Relaxed structures: FeZrBr6

In FeZrBr6, one Fe atom in 4 was replaced by Cr, Cu or In. All runs used one cell of 32 atoms, in which the atoms and the lattice relaxed.

Cr substituting for Fe in FeZrBr6 (C2/m), 1 in 4, spin-polarized, relaxed in rVV10:
{"group": "C2/m", "cell": {"a": 14.175, "b": 11.424, "c": 13.172, "beta": 117.79}, "sites": [["Br", "4i", 0.1209, 0, 0.2157], ["Br", "4i", 0.1216, 0.5, 0.9768], ["Br", "4i", 0.1234, 0, 0.7236], ["Br", "4i", 0.1245, 0.5, 0.4757], ["Br", "8j", 0.1206, 0.1558, 0.982], ["Br", "8j", 0.1209, 0.3344, 0.7291], ["Br", "8j", 0.1219, 0.1621, 0.4783], ["Br", "8j", 0.1247, 0.3376, 0.232], ["Cr", "2a", 0, 0, 0], ["Fe", "2c", 0, 0, 0.5], ["Fe", "4i", 0.002, 0.5, 0.2504], ["Zr", "4i", 0.2336, 0.5, 0.8673], ["Zr", "4i", 0.2485, 0, 0.6223]]}

Cu substituting for Fe in FeZrBr6 (C2/m), 1 in 4, spin-polarized, relaxed in rVV10:
{"group": "C2/m", "cell": {"a": 14.106, "b": 11.375, "c": 13.229, "beta": 117.08}, "sites": [["Br", "4i", 0.1176, 0, 0.7225], ["Br", "4i", 0.1207, 0.5, 0.9696], ["Br", "4i", 0.1221, 0.5, 0.4693], ["Br", "4i", 0.1343, 0, 0.2385], ["Br", "8j", 0.1188, 0.3365, 0.7306], ["Br", "8j", 0.1234, 0.1634, 0.483], ["Br", "8j", 0.1238, 0.1597, 0.9845], ["Br", "8j", 0.1258, 0.3383, 0.2298], ["Cu", "2a", 0, 0, 0], ["Fe", "2c", 0, 0, 0.5], ["Fe", "4i", 0.0005, 0.5, 0.2475], ["Zr", "4i", 0.2469, 0, 0.6264], ["Zr", "4i", 0.2485, 0, 0.1311]]}

In substituting for Fe in FeZrBr6 (C2/m), 1 in 4, spin-polarized, relaxed in rVV10:
{"group": "C2/m", "cell": {"a": 14.322, "b": 11.457, "c": 13.209, "beta": 117.45}, "sites": [["Br", "4i", 0.115, 0.5, 0.9729], ["Br", "4i", 0.1209, 0, 0.7229], ["Br", "4i", 0.1287, 0.5, 0.4759], ["Br", "4i", 0.1353, 0, 0.2288], ["Br", "8j", 0.1132, 0.3351, 0.7241], ["Br", "8j", 0.1216, 0.162, 0.48], ["Br", "8j", 0.1282, 0.3384, 0.233], ["Br", "8j", 0.1355, 0.161, 0.9872], ["Fe", "2c", 0, 0, 0.5], ["Fe", "4i", 0.0054, 0.5, 0.2517], ["In", "2a", 0, 0, 0], ["Zr", "4i", 0.2241, 0.5, 0.8614], ["Zr", "4i", 0.2458, 0, 0.6228]]}
